Relaxed point defects in ScO (Pmmn)

Each is one defect in a periodic cell, named by the atoms that it adds and removes. Nearby atoms may have rearranged, and its site needn't be the most stable one. Unless it was free, the lattice is the bulk crystal's, which may come from another functional.

One interstitial He atom (HeO36Sc36), relaxed in r2SCAN with the lattice free:
73
Lattice="0 0 9.8221 10.3493 0 0 0 10.2229 -4.9111" pbc="T T T"
Sc 0.87 9.479 -3.563
Sc 4.312 9.476 -3.57
Sc 7.754 9.479 -3.563
O 2.586 6.214 -2.404
O 6.039 6.214 -2.404
O 9.487 6.213 -2.396
O 2.594 9.117 -2.403
O 6.03 9.117 -2.403
O 9.487 9.115 -2.393
Sc 2.588 4.367 -1.347
Sc 6.036 4.367 -1.347
Sc 9.487 4.36 -1.339
Sc 2.587 7.667 -0.9
Sc 6.037 7.667 -0.9
Sc 9.487 7.657 -0.89
O 2.6 2.556 -0.241
O 6.025 2.556 -0.241
O 9.487 2.556 -0.229
O 0.865 7.661 0.23
O 4.312 7.666 0.226
O 7.759 7.661 0.23
Sc 0.893 2.556 0.88
Sc 4.312 2.556 0.903
Sc 7.732 2.556 0.88
Sc 0.87 5.855 1.348
Sc 4.312 5.859 1.341
Sc 7.754 5.855 1.348
Sc 0.857 9.47 1.344
Sc 4.312 9.469 1.344
Sc 7.767 9.47 1.344
He 9.487 2.556 2.188
O 0.88 1.089 2.414
O 4.312 1.102 2.404
O 7.744 1.089 2.414
O 0.88 4.022 2.414
O 4.312 4.01 2.404
O 7.744 4.022 2.414
O 2.594 6.218 2.508
O 6.03 6.218 2.508
O 9.487 6.219 2.518
O 2.586 9.12 2.507
O 6.039 9.12 2.507
O 9.487 9.121 2.515
Sc 2.591 0.748 3.573
Sc 6.033 0.748 3.573
Sc 9.487 0.702 3.6
Sc 2.591 4.364 3.573
Sc 6.033 4.364 3.573
Sc 9.487 4.409 3.6
Sc 2.587 7.667 4.012
Sc 6.037 7.667 4.012
Sc 9.487 7.677 4.021
O 2.588 2.556 4.688
O 6.036 2.556 4.688
O 9.487 2.556 4.685
O 0.865 7.674 5.141
O 4.312 7.668 5.137
O 7.759 7.674 5.141
Sc 0.862 2.556 5.813
Sc 4.312 2.556 5.819
Sc 7.763 2.556 5.813
Sc 0.857 5.865 6.255
Sc 4.312 5.865 6.255
Sc 7.767 5.865 6.255
O 0.859 1.101 7.315
O 4.312 1.099 7.313
O 7.765 1.101 7.315
O 0.859 4.01 7.315
O 4.312 4.012 7.313
O 7.765 4.01 7.315
Sc 2.588 0.745 8.475
Sc 6.036 0.745 8.475
Sc 9.487 0.752 8.483

One interstitial N atom (NO36Sc36), relaxed in r2SCAN with the lattice free:
73
Lattice="-0.0001 0.0067 9.8556 10.3251 -0.0001 -0.0001 0 10.2274 -4.9208" pbc="T T T"
Sc 0.884 9.489 -3.603
Sc 4.321 9.489 -3.603
Sc 7.764 9.473 -3.608
O 6.043 9.123 -2.452
O 9.486 9.123 -2.452
O 2.602 6.237 -2.39
O 5.986 6.245 -2.446
O 9.543 6.245 -2.447
O 2.602 9.123 -2.429
Sc 2.602 4.372 -1.344
Sc 6.011 4.404 -1.346
Sc 9.518 4.404 -1.346
Sc 2.602 7.694 -0.89
Sc 6.046 7.695 -0.908
Sc 9.483 7.695 -0.909
O 6.028 2.579 -0.251
O 9.501 2.579 -0.251
O 2.602 2.561 -0.239
O 0.878 7.681 0.229
O 4.326 7.681 0.229
O 7.765 7.716 0.227
Sc 7.765 2.496 0.84
Sc 0.885 2.582 0.895
Sc 4.319 2.582 0.895
Sc 7.764 5.891 1.304
Sc 0.89 9.495 1.322
Sc 4.314 9.495 1.322
Sc 7.764 9.542 1.297
Sc 0.858 5.873 1.357
Sc 4.346 5.873 1.357
O 7.765 3.991 2.187
O 0.884 1.103 2.377
O 4.32 1.103 2.377
O 7.765 1.1 2.376
O 0.866 4.018 2.389
O 4.337 4.018 2.389
O 2.602 6.227 2.504
O 6.086 6.249 2.54
O 9.443 6.249 2.54
O 2.602 9.149 2.499
O 6.05 9.169 2.477
O 9.479 9.169 2.477
Sc 6.044 0.747 3.555
Sc 9.486 0.747 3.555
Sc 2.602 0.753 3.552
Sc 2.602 4.388 3.556
Sc 6.138 4.362 3.593
Sc 9.391 4.362 3.593
Sc 2.602 7.692 4.002
Sc 6.036 7.757 3.972
Sc 9.493 7.757 3.973
O 5.997 2.506 4.685
O 9.532 2.506 4.685
O 2.602 2.574 4.658
N 7.764 4.621 4.822
O 0.873 7.689 5.131
O 4.331 7.689 5.131
O 7.764 7.687 5.098
Sc 0.899 2.582 5.81
Sc 4.305 2.582 5.81
Sc 7.764 2.749 5.779
Sc 0.924 5.897 6.271
Sc 4.28 5.897 6.271
Sc 7.764 5.888 6.316
O 0.887 1.129 7.303
O 4.316 1.129 7.303
O 7.764 1.152 7.277
O 0.896 4.034 7.323
O 4.308 4.034 7.323
O 7.765 4.04 7.468
Sc 6.051 0.8 8.448
Sc 9.478 0.799 8.448
Sc 2.602 0.764 8.486

One interstitial H atom (HO36Sc36), relaxed in r2SCAN with the lattice free:
73
Lattice="0 0.0001 9.8111 10.3625 -0.0001 0 -0.0002 10.2216 -4.9055" pbc="T T T"
Sc 4.298 9.488 -3.594
Sc 7.769 9.487 -3.594
Sc 0.853 9.508 -3.548
O 2.58 6.242 -2.403
O 6.034 6.249 -2.438
O 9.488 6.242 -2.403
O 6.034 9.145 -2.439
O 2.58 9.153 -2.403
O 9.488 9.153 -2.403
Sc 2.598 4.392 -1.352
Sc 6.034 4.396 -1.365
Sc 9.47 4.391 -1.353
Sc 2.584 7.698 -0.902
Sc 6.034 7.697 -0.934
Sc 9.484 7.698 -0.902
O 2.557 2.597 -0.227
O 6.034 2.592 -0.234
O 9.511 2.597 -0.227
O 0.853 7.698 0.179
O 4.317 7.697 0.212
O 7.751 7.697 0.212
Sc 0.853 2.636 0.932
Sc 4.304 2.562 0.88
Sc 7.764 2.562 0.88
Sc 4.335 5.87 1.306
Sc 7.733 5.87 1.306
Sc 4.335 9.525 1.306
Sc 7.733 9.525 1.306
Sc 0.853 6 1.474
Sc 0.853 9.396 1.474
O 0.853 1.148 2.404
O 4.305 1.12 2.393
O 7.763 1.12 2.393
O 4.337 4.007 2.381
O 7.731 4.007 2.381
O 0.853 4.077 2.424
O 2.703 6.199 2.5
O 6.034 6.239 2.497
O 9.365 6.199 2.499
O 2.703 9.197 2.499
O 6.034 9.156 2.497
O 9.365 9.196 2.499
H 0.853 7.698 2.74
Sc 6.034 0.777 3.54
Sc 9.453 4.373 3.55
Sc 2.598 0.782 3.553
Sc 9.47 0.781 3.553
Sc 2.615 4.373 3.55
Sc 6.034 4.385 3.558
Sc 2.47 7.698 3.935
Sc 9.598 7.698 3.935
Sc 6.034 7.698 3.995
O 2.557 2.576 4.679
O 6.034 2.581 4.671
O 9.511 2.576 4.678
O 4.278 7.697 5.078
O 7.79 7.697 5.078
O 0.853 7.697 5.261
Sc 0.852 2.538 5.837
Sc 4.305 2.612 5.785
Sc 7.764 2.612 5.786
Sc 4.298 5.907 6.217
Sc 7.769 5.907 6.217
Sc 0.853 5.887 6.264
O 0.853 1.097 7.329
O 4.337 1.166 7.287
O 7.731 1.166 7.287
O 0.853 4.025 7.31
O 4.305 4.052 7.299
O 7.763 4.053 7.299
Sc 2.615 0.8 8.456
Sc 6.034 0.788 8.463
Sc 9.453 0.8 8.455

One interstitial B atom (BO36Sc36, net moment 2 μB), relaxed in r2SCAN with the lattice free:
73
Lattice="0 -0.0801 9.9184 10.2951 0 0 0 10.1923 4.8755" pbc="T T T"
B 9.438 0.116 0.248
O 0.907 4.02 2.301
O 7.674 4.02 2.301
O 4.291 3.971 2.396
O 1.022 1.054 2.512
O 4.291 1.057 2.453
O 7.559 1.054 2.512
Sc 9.438 4.305 3.428
Sc 9.438 0.829 3.459
Sc 2.564 4.301 3.567
Sc 6.017 4.301 3.567
Sc 2.618 0.668 3.679
Sc 5.964 0.668 3.679
Sc 2.581 7.623 4.031
Sc 6.001 7.623 4.031
Sc 9.438 8.037 3.984
O 9.438 2.586 4.531
O 2.584 2.526 4.734
O 5.998 2.526 4.734
O 0.841 7.609 5.102
O 7.74 7.609 5.102
O 4.291 7.594 5.167
Sc 0.764 2.553 5.825
Sc 7.818 2.553 5.825
Sc 4.291 2.46 5.872
Sc 0.914 5.828 6.248
Sc 7.668 5.828 6.248
Sc 4.291 5.784 6.285
Sc 0.79 9.387 6.341
Sc 4.291 9.382 6.311
Sc 7.791 9.387 6.341
O 0.942 4.003 7.334
O 7.64 4.003 7.334
O 9.438 6.181 7.307
O 1.061 1.111 7.35
O 7.521 1.111 7.35
O 4.291 3.918 7.377
O 4.291 1.024 7.451
O 2.615 6.142 7.45
O 5.966 6.142 7.45
O 2.621 8.989 7.518
O 5.96 8.989 7.518
O 9.438 8.976 7.687
Sc 9.438 1.019 8.184
Sc 9.438 4.321 8.363
Sc 2.597 0.675 8.609
Sc 5.985 0.675 8.609
Sc 2.582 4.265 8.556
Sc 5.999 4.265 8.556
Sc 9.438 7.435 8.984
Sc 2.564 7.544 8.997
Sc 6.017 7.544 8.997
O 9.438 2.712 9.523
O 2.519 2.461 9.739
O 6.063 2.461 9.739
O 0.834 7.639 10.137
O 4.291 7.558 10.123
O 7.747 7.639 10.137
Sc 4.291 2.431 10.842
Sc 0.67 2.293 10.883
Sc 7.911 2.293 10.883
Sc 4.291 5.756 11.249
Sc 0.933 9.451 11.194
Sc 7.649 9.451 11.194
Sc 0.87 5.825 11.273
Sc 7.711 5.825 11.273
Sc 4.291 9.352 11.251
O 9.438 9.17 12.212
O 2.589 6.119 12.423
O 5.993 6.119 12.423
O 9.438 6.192 12.42
O 2.565 9.003 12.437
O 6.017 9.003 12.437

One interstitial Co atom (CoO36Sc36, net moment 1 μB), relaxed in r2SCAN with the lattice free:
73
Lattice="-0.0056 0.035 9.9375 10.3287 0.0186 -0.0057 0.0212 10.1936 -4.9319" pbc="T T T"
Sc 0.906 9.431 -3.634
Sc 4.308 9.434 -3.62
Sc 7.754 9.394 -3.495
O 2.615 6.206 -2.479
O 9.571 9.145 -2.459
O 2.598 9.086 -2.444
O 5.961 9.15 -2.437
O 9.704 6.236 -2.281
O 5.795 6.26 -2.263
Sc 2.622 4.344 -1.391
Sc 9.588 4.294 -1.413
Sc 5.92 4.387 -1.292
Sc 2.599 7.635 -0.926
Sc 6.133 7.78 -0.868
Sc 9.39 7.767 -0.898
O 2.597 2.526 -0.269
O 6.038 2.55 -0.243
O 9.456 2.561 -0.227
O 0.874 7.647 0.204
O 4.309 7.659 0.213
O 7.772 7.713 0.422
Sc 0.88 2.532 0.866
Sc 4.304 2.542 0.884
Sc 7.746 2.495 0.891
Sc 0.932 5.812 1.293
Sc 4.262 5.822 1.314
Sc 0.896 9.426 1.362
Sc 4.309 9.442 1.357
Sc 7.741 9.511 1.431
Sc 7.734 5.985 1.517
O 7.747 3.993 2.28
O 0.887 1.099 2.389
O 4.269 1.107 2.412
O 7.739 1.113 2.434
O 0.928 3.955 2.37
O 4.258 3.957 2.399
O 9.64 6.227 2.409
O 2.586 6.195 2.529
O 5.863 6.21 2.454
O 2.61 9.078 2.549
O 9.51 9.196 2.517
O 5.993 9.146 2.553
Sc 9.495 0.802 3.545
Sc 9.442 4.373 3.521
Sc 2.574 0.753 3.584
Sc 6 0.804 3.584
Sc 2.589 4.322 3.577
Sc 6.078 4.356 3.572
Sc 6.132 7.606 3.999
Sc 9.394 7.635 3.955
Sc 2.597 7.627 4.052
O 9.445 2.559 4.633
O 2.554 2.54 4.738
O 6.072 2.55 4.764
Co 7.801 5.659 4.815
O 0.843 7.669 5.152
O 4.34 7.659 5.162
O 7.778 7.718 5.302
Sc 4.309 2.563 5.825
Sc 0.767 2.57 5.889
Sc 7.836 2.972 5.936
Sc 0.865 5.886 6.304
Sc 4.331 5.872 6.298
Sc 7.742 6.147 6.893
O 0.933 1.099 7.347
O 7.659 1.199 7.327
O 0.981 4.029 7.349
O 4.281 1.127 7.352
O 4.317 3.996 7.35
O 7.688 4.163 7.656
Sc 9.463 0.913 8.414
Sc 2.588 0.756 8.547
Sc 5.993 0.809 8.516
